Relaxed structures from a DFT study of an In dangling bond (backed by two P and one O) near the interface of Al2O3 on In-terminated InP(001)

They can include metastable forms and reference structures, such as a clean host or a free molecule. Learned potentials proposed many of the starting structures, and made any amorphous part.

A reaction's end (Al58H3In56O98P48, net moment 1 μB), relaxed in r2SCAN:
263
Lattice="11.8136 0 0 0 11.8136 0 0.3338 0.4991 31.6408" pbc="T T T"
In 2.666 3.482 0.03
In 6.476 5.747 0.001
In 0.499 0.135 0.111
In 11.451 6.286 0.144
O 7.935 10.848 0.097
In 8.967 3.056 0.173
In 6.11 11.812 0.479
In 8.945 9.239 0.94
In 2.935 9.074 1.005
P 4.599 4.696 1.527
P 10.267 4.649 1.724
P 7.461 1.737 1.756
P 1.606 1.768 1.759
P 1.365 7.369 1.822
P 7.329 7.503 1.783
P 10.676 10.768 1.892
P 4.549 10.625 2.055
In 0.034 3.191 3.166
In 5.952 3.263 3.174
In 3.104 6.031 3.18
In 9.014 0.299 3.253
In 8.845 6.095 3.279
In 0.087 9.078 3.321
In 2.977 0.359 3.366
In 5.984 8.988 3.39
P 4.556 1.776 4.748
P 1.568 4.616 4.676
P 10.379 7.578 4.726
P 7.52 10.566 4.703
P 10.414 1.781 4.77
P 7.407 4.639 4.78
P 4.428 7.561 4.778
P 1.578 10.562 4.784
In 6.014 0.226 6.181
In 11.873 0.24 6.205
In 3.02 3.187 6.219
In 0.1 6.118 6.164
In 5.951 6.123 6.245
In 8.946 9.084 6.216
In 8.919 3.203 6.25
In 3.025 9.095 6.266
P 1.548 1.703 7.692
P 7.455 1.698 7.708
P 4.477 4.654 7.718
P 10.427 4.678 7.69
P 1.53 7.604 7.696
P 7.444 7.623 7.689
P 4.528 10.583 7.692
P 10.406 10.57 7.691
In 3.026 0.231 9.166
In 8.934 0.223 9.178
In 5.971 3.181 9.173
In 11.882 3.18 9.167
In 3.008 6.137 9.175
In 8.941 6.155 9.154
In 5.977 9.095 9.178
In 11.867 9.086 9.166
P 7.458 4.679 10.628
P 4.505 7.594 10.645
P 1.52 10.576 10.635
P 4.488 1.716 10.65
P 10.414 1.699 10.653
P 1.518 4.682 10.65
P 10.407 7.61 10.662
P 7.455 10.562 10.656
In 5.996 0.26 12.111
In 2.998 3.205 12.098
In 8.943 3.211 12.095
In 5.998 6.14 12.142
In 2.975 9.055 12.066
In 8.919 9.074 12.128
In 11.868 0.218 12.16
In 11.867 6.134 12.164
P 4.472 10.537 13.475
P 1.505 1.777 13.593
P 7.47 1.767 13.573
P 10.401 4.64 13.643
P 4.49 4.653 13.586
P 1.522 7.637 13.632
P 7.5 7.58 13.649
P 10.355 10.549 13.626
In 3.036 0.24 14.904
In 5.992 9.164 14.969
In 8.918 0.294 15.072
In 5.946 3.173 15.076
In 3.006 6.114 15.051
In 11.769 9.024 15.128
In 11.841 3.182 15.183
In 8.952 6.07 15.18
P 4.631 1.468 16.45
P 4.608 7.582 16.445
P 1.415 10.738 16.369
P 7.278 10.764 16.467
P 7.426 4.568 16.646
P 1.562 4.696 16.592
P 10.401 1.641 16.67
P 10.488 7.445 16.748
In 2.967 9.114 17.453
In 8.812 9.116 17.547
In 3.028 2.923 17.653
In 6.314 6.425 17.965
In 0.321 0.41 18.188
In 8.83 2.979 18.179
O 1.474 7.95 18.355
In 6.019 0.342 18.455
In 0.469 6.156 18.461
O 7.283 8.105 18.601
O 1.483 2.021 18.781
O 7.745 1.397 19.148
O 4.407 3.307 19.156
H 9.588 4.054 19.302
O 2.633 10.15 19.307
O 8.58 10.244 19.36
O 3.315 5.975 19.668
Al 1.27 8.996 19.74
O 4.276 0.672 19.755
O 5.587 10.237 19.8
O 0.652 4.587 19.91
Al 7.098 9.293 19.915
Al 4.544 4.814 19.996
O 6.019 5.818 19.967
O 11.371 9.335 19.979
O 11.5 11.78 20.113
Al 1.069 2.908 20.235
Al 10.054 10.658 20.325
Al 3.932 10.836 20.321
O 11.683 6.94 20.627
Al 4.325 2.22 20.742
Al 7.901 1.411 20.959
O 11.352 2.462 20.998
O 6.192 2.169 21.125
Al 3.02 6.793 21.143
O 2.212 8.318 21.093
O 2.541 2.918 21.226
O 9.469 0.448 21.336
Al 0.38 5.486 21.397
O 7.098 8.231 21.381
Al 6.138 6.711 21.538
Al 10.909 8.332 21.492
O 4.691 4.009 21.587
O 9.516 9.546 21.608
O 8.468 3.055 21.699
Al 11.313 0.798 21.804
O 3.131 10.632 21.986
Al 10.195 3.251 22.125
Al 6.628 3.668 22.125
O 2.046 5.635 22.137
O 4.474 6.893 22.138
O 7.236 11.943 22.138
O 4.211 1.159 22.342
O 10.854 4.88 22.397
O 1.183 0.892 22.547
Al 3.003 4.059 22.588
O 6.849 5.433 22.554
O 9.798 7.38 22.623
Al 2.104 9.242 22.621
Al 8.409 8.566 22.675
O 0.283 9.055 22.671
Al 5.884 1.056 22.814
Al 8.884 11.513 23.008
Al 2.794 12.113 22.996
O 10.779 11.465 23.219
O 10.906 2.285 23.436
O 6.416 2.668 23.575
Al 10.168 6.016 23.643
O 1.543 3.711 23.758
O 2.823 8.091 23.787
O 4.08 4.723 23.882
O 8.475 9.98 23.856
Al 0.966 2.027 23.951
Al 3.754 6.547 23.976
O 7.541 7.704 24.016
Al 11.71 10.219 23.976
O 8.735 1.111 24.151
O 1.729 10.328 24.233
Al 7.137 6.019 24.252
O 8.851 5.193 24.446
O 2.725 1.213 24.542
O 6.061 0.427 24.596
O 11.648 6.354 24.582
Al 7.236 1.735 24.805
Al 1.108 5.094 24.86
O 5.254 6.844 24.852
Al 10.207 1.628 25.088
Al 2.339 8.966 25.252
Al 8.106 8.957 25.285
O 11.994 1.419 25.408
Al 4.971 4.513 25.388
O 6.703 4.752 25.418
O 2.541 5.948 25.383
O 10.933 9.563 25.41
O 6.295 9.569 25.58
O 9.378 7.593 25.746
Al 8.433 4.127 25.895
Al 11.299 7.763 25.863
O 10.128 3.308 25.964
Al 5.347 8.165 26.046
Al 3.633 1.37 26.052
O 4.568 2.926 26.149
Al 6.019 11.239 26.075
O 7.74 2.496 26.251
O 0.978 4.266 26.44
O 1.181 8.311 26.383
O 3.669 8.74 26.368
O 9.666 0.466 26.486
O 4.508 11.809 26.768
O 8.522 9.73 26.889
Al 10.204 10.518 26.884
Al 0.691 0.964 26.988
O 4.446 5.305 27
Al 2.56 5.082 27.131
Al 11.345 3.579 27.221
O 11.039 6.532 27.18
Al 9.274 6.642 27.227
O 6.505 7.451 27.237
O 12.014 11.164 27.236
O 2.332 1.43 27.295
O 8.595 5.045 27.434
O 6.873 12.092 27.427
Al 8.366 1.29 27.594
Al 2.54 8.072 27.753
Al 4.768 3.632 27.898
O 11.498 1.989 28.05
O 1.867 6.409 28.109
Al 7.597 8.859 28.242
Al 5.508 6.319 28.262
O 3.021 3.782 28.352
O 10.749 9.444 28.421
O 4.101 7.524 28.545
O 6.117 4.621 28.643
Al 12.02 6.131 28.552
O 8.789 7.476 28.644
O 6.018 9.689 28.595
Al 5.335 12.149 28.563
O 4.831 2.08 28.699
O 8.505 2.673 28.764
O 11.58 4.429 28.788
Al 0.365 10.36 28.773
Al 2.996 1.912 28.914
Al 7.853 4.262 28.912
O 1.953 9.512 28.861
O 9.183 12.117 29.028
O 3.617 11.946 29.34
Al 10.63 1.206 29.423
Al 5.125 8.552 29.559
Al 9.955 8.403 29.668
O 11.406 7.129 29.782
O 8.408 9.536 29.751
O 6.092 7.101 29.92
O 11.794 11.721 29.902
Al 2.972 10.495 29.981
Al 8.018 11.206 29.992
O 6.408 12.003 30.048
O 1.735 2.235 30.162
Al 0.464 3.506 30.154
H 5.742 2.707 30.6
O 8.124 4.849 30.611
O 10.863 2.47 30.723
O 4.136 9.373 30.709
O 1.069 4.819 31.16
H 5.937 3.017 31.255
O 10.335 8.454 31.42
O 2.088 10.83 31.454

A reaction's end (Al58H3In56O98P48, net moment 1 μB), relaxed in r2SCAN under constraints:
263
Lattice="11.8136 0 0 0 11.8136 0 0.3338 0.4991 31.6408" pbc="T T T"
In 6.44 5.706 0.003
In 0.521 0.145 0.06
In 9.012 3.078 0.144
O 7.825 10.954 0.115
In 2.74 3.386 0.204
In 11.5 6.317 0.164
In 5.939 0.119 0.331
H 5.393 1.808 0.346
In 8.873 9.284 0.86
In 2.962 9.092 1.006
P 4.549 4.74 1.575
P 10.307 4.665 1.708
P 7.325 7.496 1.747
P 1.59 1.731 1.79
P 7.591 1.833 1.848
P 1.386 7.4 1.832
P 10.656 10.766 1.828
P 4.597 10.62 2.038
In 0.049 3.205 3.171
In 5.935 3.291 3.178
In 3.097 6.081 3.226
In 8.864 6.12 3.247
In 9.063 0.255 3.277
In 0.069 9.104 3.285
In 3.017 0.326 3.355
In 6.001 8.981 3.37
P 4.563 1.78 4.738
P 1.572 4.63 4.685
P 10.385 7.597 4.708
P 7.526 10.563 4.699
P 10.429 1.799 4.772
P 7.415 4.673 4.757
P 4.446 7.591 4.796
P 1.569 10.572 4.765
In 6.028 0.239 6.171
In 0.077 0.254 6.206
In 3.033 3.195 6.212
In 8.915 3.226 6.233
In 0.1 6.14 6.155
In 5.968 6.143 6.248
In 8.956 9.092 6.213
In 3.019 9.12 6.259
P 1.561 1.72 7.688
P 7.463 1.715 7.692
P 4.491 4.665 7.706
P 10.428 4.697 7.671
P 1.531 7.622 7.685
P 7.458 7.641 7.69
P 4.531 10.604 7.677
P 10.416 10.584 7.682
In 11.887 3.203 9.15
In 8.957 6.173 9.15
In 3.039 0.247 9.162
In 8.945 0.245 9.165
In 5.982 3.195 9.165
In 3.016 6.152 9.154
In 5.981 9.117 9.164
In 11.873 9.101 9.163
P 4.498 1.734 10.643
P 10.423 1.726 10.635
P 1.526 4.701 10.63
P 7.479 4.69 10.611
P 4.51 7.61 10.62
P 1.531 10.593 10.624
P 7.46 10.587 10.635
P 10.416 7.627 10.662
In 11.878 0.246 12.138
In 6.007 0.278 12.103
In 3.005 3.229 12.084
In 8.96 3.232 12.094
In 6.019 6.162 12.106
In 2.981 9.063 12.05
In 8.918 9.101 12.115
In 11.884 6.147 12.158
P 4.479 10.547 13.453
P 1.51 1.804 13.581
P 7.484 1.782 13.562
P 4.527 4.667 13.551
P 10.404 4.673 13.643
P 7.491 7.605 13.621
P 1.528 7.66 13.623
P 10.362 10.588 13.592
In 3.037 0.246 14.875
In 3.067 6.154 14.993
In 6.001 9.187 14.961
In 8.922 0.301 15.067
In 5.968 3.194 15.067
In 11.719 9.028 15.108
In 11.806 3.176 15.172
In 8.993 6.167 15.178
P 1.392 10.763 16.332
P 4.697 1.415 16.41
P 1.703 4.61 16.499
P 4.6 7.623 16.454
P 7.304 10.757 16.469
P 7.46 4.594 16.615
P 10.4 1.645 16.682
P 10.545 7.463 16.746
In 2.955 9.186 17.442
In 8.849 9.099 17.533
In 3.073 2.792 17.628
In 6.335 6.432 17.927
In 0.325 0.394 18.195
In 8.826 2.993 18.178
O 1.498 7.954 18.34
In 6.049 0.305 18.453
In 1.204 5.959 18.549
O 7.296 8.101 18.585
O 1.486 2.015 18.79
O 7.749 1.394 19.144
O 4.371 3.329 19.151
O 2.584 10.177 19.306
H 9.539 4.036 19.35
O 8.571 10.239 19.358
O 4.284 0.678 19.741
O 3.175 5.959 19.698
Al 1.24 8.955 19.757
O 5.57 10.224 19.78
O 5.914 5.885 19.931
Al 7.093 9.286 19.897
O 0.66 4.553 19.982
Al 4.492 4.827 19.997
O 11.346 9.323 19.968
O 11.495 11.771 20.115
Al 1.075 2.865 20.271
Al 10.046 10.647 20.321
Al 3.912 10.841 20.306
Al 4.336 2.226 20.738
O 11.849 7.005 20.742
Al 7.907 1.412 20.953
O 11.345 2.446 21.011
O 6.196 2.187 21.114
O 2.279 8.371 21.094
O 2.551 2.899 21.244
Al 2.987 6.814 21.219
O 9.469 0.445 21.341
Al 0.378 5.492 21.444
O 7.098 8.232 21.372
Al 6.13 6.719 21.525
Al 10.932 8.341 21.514
O 4.679 4.026 21.576
O 9.523 9.558 21.625
O 8.468 3.051 21.708
Al 11.304 0.782 21.809
O 3.144 10.662 21.991
Al 10.193 3.245 22.137
Al 6.645 3.667 22.125
O 4.472 6.875 22.136
O 7.233 11.944 22.123
O 2.057 5.622 22.189
O 4.221 1.182 22.335
O 10.837 4.879 22.405
O 1.177 0.89 22.547
O 6.852 5.437 22.53
Al 3.008 4.041 22.611
O 9.804 7.385 22.621
Al 2.12 9.275 22.633
Al 8.411 8.569 22.673
O 0.302 9.101 22.668
Al 5.89 1.06 22.806
Al 8.882 11.507 23.01
Al 2.803 12.144 22.984
O 10.775 11.472 23.239
O 10.902 2.29 23.452
O 6.418 2.67 23.573
Al 10.157 6.021 23.649
O 1.536 3.701 23.767
O 2.825 8.086 23.781
O 4.088 4.71 23.891
O 8.467 9.979 23.864
Al 0.956 2.019 23.959
Al 3.744 6.53 24.001
O 7.55 7.697 24.01
Al 11.721 10.233 23.993
O 8.726 1.108 24.153
Al 7.126 6.017 24.245
O 1.74 10.327 24.255
O 8.844 5.189 24.443
O 2.722 1.222 24.534
O 6.056 0.42 24.569
O 11.64 6.351 24.589
Al 7.228 1.731 24.811
O 5.26 6.842 24.842
Al 1.098 5.088 24.862
Al 10.202 1.621 25.092
Al 8.109 8.944 25.29
Al 2.343 8.954 25.256
O 11.99 1.398 25.41
Al 4.979 4.48 25.388
O 6.705 4.746 25.413
O 2.534 5.94 25.381
O 10.932 9.553 25.412
O 6.301 9.547 25.575
O 9.377 7.581 25.757
Al 8.435 4.126 25.896
Al 11.297 7.754 25.875
O 10.128 3.306 25.973
Al 6.017 11.222 26.032
Al 3.626 1.356 26.052
O 4.571 2.902 26.131
Al 5.357 8.146 26.056
O 7.741 2.497 26.252
O 0.966 4.264 26.442
O 1.183 8.297 26.384
O 3.674 8.718 26.367
O 9.664 0.454 26.483
O 4.498 11.77 26.729
O 8.529 9.713 26.903
Al 10.206 10.51 26.887
Al 0.689 0.952 26.993
O 4.443 5.282 26.99
Al 2.556 5.062 27.13
Al 11.343 3.574 27.237
O 11.032 6.527 27.2
Al 9.265 6.64 27.244
O 6.521 7.414 27.229
O 12.008 11.151 27.239
O 2.331 1.406 27.295
O 8.592 5.038 27.444
O 6.873 12.077 27.366
Al 8.362 1.273 27.583
Al 2.544 8.055 27.75
Al 4.757 3.609 27.894
O 11.487 1.978 28.042
O 1.869 6.396 28.107
Al 5.511 6.291 28.25
O 3.004 3.754 28.329
Al 7.616 8.854 28.264
O 10.755 9.421 28.426
O 4.106 7.498 28.535
Al 5.319 12.126 28.497
O 4.829 2.039 28.629
O 6.111 4.593 28.633
Al 12.027 6.119 28.559
O 6.029 9.635 28.584
O 8.795 7.478 28.671
O 8.523 2.655 28.761
O 11.615 4.416 28.815
Al 0.364 10.348 28.775
Al 3.008 1.894 28.923
Al 7.841 4.233 28.908
O 1.949 9.491 28.86
O 9.176 12.106 29.026
O 3.62 11.916 29.319
Al 10.621 1.211 29.419
Al 5.128 8.519 29.557
Al 9.974 8.396 29.689
O 11.416 7.1 29.809
O 8.423 9.545 29.803
O 6.085 7.062 29.919
O 11.766 11.702 29.899
O 6.382 11.941 29.949
Al 2.979 10.472 29.97
Al 8 11.221 30
O 1.708 2.151 30.143
Al 0.536 3.493 30.168
O 8.1 4.819 30.613
O 10.888 2.477 30.722
H 4.203 3.345 30.653
O 4.137 9.345 30.702
O 1.22 4.763 31.184
O 10.365 8.481 31.435
O 2.1 10.825 31.444

A reaction's end (Al58H3In56O98P48, net moment 1 μB), relaxed in r2SCAN:
263
Lattice="11.8136 0 0 0 11.8136 0 0.3338 0.4991 31.6408" pbc="T T T"
In 0.424 0.129 0.019
O 7.926 10.838 0.069
In 9.044 3.082 0.209
In 11.415 6.348 0.194
In 6.112 11.815 0.44
In 2.42 3.563 0.621
In 2.914 9.098 0.986
In 8.88 9.217 0.964
P 4.449 4.819 1.482
P 7.417 1.784 1.706
P 10.259 4.696 1.774
P 1.312 7.441 1.847
P 7.205 7.553 1.809
P 1.393 1.651 1.876
P 10.611 10.789 1.872
P 4.518 10.669 2.03
In 5.84 3.301 3.085
In 8.93 0.313 3.227
In 2.975 6.061 3.236
In 11.735 3.223 3.291
In 8.752 6.16 3.262
In 11.825 9.131 3.334
In 2.956 0.34 3.407
In 5.95 9.062 3.42
P 4.502 1.826 4.739
P 7.31 4.657 4.724
P 10.311 7.612 4.732
P 7.459 10.634 4.749
P 10.303 1.771 4.805
P 1.478 4.646 4.753
P 4.367 7.597 4.768
P 1.519 10.579 4.81
In 5.951 0.286 6.204
In 11.816 0.264 6.227
In 2.972 3.214 6.243
In 8.809 3.237 6.241
In 5.891 6.15 6.226
In 11.816 6.161 6.205
In 8.887 9.119 6.225
In 2.967 9.102 6.282
P 1.498 1.727 7.704
P 7.389 1.738 7.739
P 4.436 4.684 7.725
P 10.335 4.693 7.694
P 1.47 7.626 7.718
P 7.387 7.642 7.682
P 4.471 10.609 7.692
P 10.355 10.59 7.708
In 2.977 0.251 9.176
In 8.886 0.253 9.184
In 5.918 3.222 9.201
In 11.821 3.209 9.163
In 2.962 6.16 9.183
In 8.876 6.183 9.165
In 5.929 9.121 9.173
In 11.819 9.114 9.186
P 1.471 4.699 10.648
P 4.467 7.617 10.647
P 4.444 1.735 10.659
P 10.374 1.72 10.659
P 7.416 4.707 10.652
P 10.362 7.627 10.667
P 1.481 10.598 10.65
P 7.414 10.581 10.655
In 5.963 0.281 12.113
In 2.956 3.227 12.1
In 8.913 3.236 12.102
In 2.945 9.077 12.071
In 8.883 9.098 12.131
In 11.833 0.243 12.168
In 5.959 6.172 12.155
In 11.832 6.156 12.166
P 4.448 10.554 13.478
P 1.478 1.793 13.599
P 7.447 1.781 13.573
P 4.459 4.669 13.586
P 10.38 4.655 13.649
P 1.498 7.651 13.631
P 10.328 10.566 13.63
P 7.477 7.6 13.656
In 3.017 0.26 14.906
In 5.975 9.187 14.972
In 8.903 0.319 15.078
In 5.926 3.191 15.07
In 2.985 6.132 15.052
In 11.752 9.042 15.125
In 11.826 3.202 15.189
In 8.934 6.087 15.182
P 4.631 1.475 16.441
P 4.602 7.594 16.437
P 1.402 10.748 16.369
P 7.275 10.775 16.472
P 7.412 4.578 16.643
P 1.556 4.707 16.596
P 10.397 1.655 16.674
P 10.484 7.454 16.745
In 2.964 9.128 17.44
In 8.816 9.129 17.543
In 3.04 2.938 17.645
In 6.31 6.443 17.96
In 0.323 0.423 18.19
In 8.83 2.999 18.177
O 1.489 7.949 18.352
In 6.037 0.348 18.451
In 0.464 6.167 18.46
O 7.289 8.115 18.597
O 1.506 2.022 18.771
O 7.773 1.396 19.14
O 4.433 3.302 19.146
H 9.59 4.088 19.288
O 2.657 10.147 19.303
O 8.608 10.24 19.365
O 4.299 0.667 19.744
O 3.363 5.977 19.66
Al 1.298 8.992 19.741
O 5.613 10.235 19.808
O 0.692 4.589 19.902
Al 7.122 9.295 19.92
Al 4.582 4.807 19.987
O 6.057 5.811 19.961
O 11.399 9.33 19.981
O 11.531 11.775 20.116
Al 1.1 2.907 20.226
Al 10.087 10.654 20.327
Al 3.959 10.83 20.315
O 11.713 6.935 20.623
Al 4.352 2.214 20.732
Al 7.937 1.4 20.95
O 11.38 2.458 20.974
O 6.223 2.155 21.116
Al 3.064 6.789 21.137
O 2.246 8.309 21.089
O 2.572 2.914 21.218
O 9.503 0.441 21.337
Al 0.425 5.483 21.39
O 7.136 8.224 21.379
Al 6.177 6.703 21.53
Al 10.944 8.33 21.491
O 4.728 3.998 21.577
O 9.55 9.546 21.615
O 8.502 3.047 21.685
Al 11.344 0.803 21.812
O 3.169 10.619 21.982
Al 10.231 3.248 22.107
Al 6.663 3.656 22.112
O 2.09 5.629 22.13
O 4.515 6.89 22.137
O 7.269 11.927 22.124
O 4.242 1.149 22.327
O 10.901 4.871 22.387
O 1.223 0.88 22.537
O 6.886 5.42 22.54
Al 3.043 4.053 22.581
O 9.84 7.374 22.621
Al 2.14 9.231 22.618
Al 8.445 8.556 22.674
O 0.32 9.049 22.669
Al 5.917 1.047 22.793
Al 8.914 11.496 23.004
Al 2.831 12.1 22.988
O 10.81 11.457 23.232
O 10.952 2.256 23.399
O 6.451 2.656 23.562
Al 10.223 6.008 23.634
O 1.586 3.703 23.756
O 2.859 8.078 23.785
Al 1.022 2.015 23.943
O 4.122 4.715 23.871
O 8.504 9.966 23.86
Al 3.796 6.537 23.972
O 7.577 7.684 24.01
Al 11.748 10.209 23.978
O 8.763 1.109 24.136
Al 7.194 5.995 24.233
O 1.769 10.32 24.228
O 8.901 5.164 24.401
O 2.767 1.21 24.529
O 6.088 0.411 24.57
O 11.702 6.333 24.582
Al 7.26 1.721 24.797
Al 1.167 5.079 24.871
O 5.289 6.811 24.866
Al 10.264 1.595 25.047
Al 2.382 8.961 25.248
Al 8.142 8.928 25.284
O 12.045 1.392 25.387
Al 5.018 4.525 25.382
O 6.761 4.728 25.398
O 2.603 5.928 25.399
O 10.975 9.532 25.405
O 6.326 9.542 25.573
O 9.43 7.554 25.728
Al 8.503 4.092 25.837
O 10.194 3.281 25.913
Al 11.354 7.74 25.858
Al 3.662 1.372 26.046
Al 6.03 11.214 26.035
O 4.612 2.922 26.132
Al 5.382 8.139 26.059
O 7.784 2.473 26.251
O 9.719 0.417 26.432
O 1.034 4.256 26.449
O 1.23 8.289 26.373
O 3.712 8.743 26.361
O 4.528 11.794 26.743
O 8.565 9.688 26.887
Al 10.249 10.481 26.882
Al 0.723 0.956 26.985
O 4.52 5.285 27.02
Al 11.382 3.586 27.212
Al 2.617 5.073 27.156
O 11.097 6.525 27.191
Al 9.332 6.615 27.214
O 6.575 7.424 27.218
O 12.051 11.148 27.217
O 2.366 1.435 27.296
O 8.707 4.99 27.374
O 6.896 12.061 27.376
Al 8.427 1.188 27.515
Al 2.583 8.068 27.748
Al 4.844 3.605 27.879
O 11.544 2.001 28.026
O 1.914 6.405 28.124
Al 7.628 8.81 28.234
Al 5.603 6.276 28.256
O 3.099 3.776 28.373
O 10.785 9.43 28.433
O 4.159 7.505 28.511
Al 5.36 12.12 28.529
O 6.262 4.535 28.584
Al 12.068 6.136 28.575
O 8.837 7.437 28.633
O 6.055 9.653 28.605
O 4.882 2.054 28.68
O 8.835 2.571 28.674
Al 8.022 4.136 28.815
O 11.669 4.423 28.802
O 1.966 9.515 28.845
Al 0.374 10.392 28.781
Al 3.043 1.911 28.918
O 9.181 12.014 28.961
Al 10.494 1.335 29.345
O 3.656 11.93 29.323
Al 5.158 8.508 29.568
Al 9.975 8.388 29.671
O 11.445 7.124 29.814
O 8.419 9.479 29.756
O 11.733 11.792 29.839
O 6.135 7.047 29.888
Al 2.996 10.483 29.957
Al 8.021 11.153 29.966
O 6.434 11.998 30.009
O 1.844 2.247 30.224
Al 0.557 3.492 30.16
O 8.363 4.73 30.444
O 10.926 2.481 30.733
H 5.154 2.559 30.743
O 4.142 9.346 30.699
O 1.132 4.805 31.206
O 10.299 8.44 31.439
O 2.067 10.841 31.402
H 5.168 2.813 31.455
In 7.021 6.138 31.538
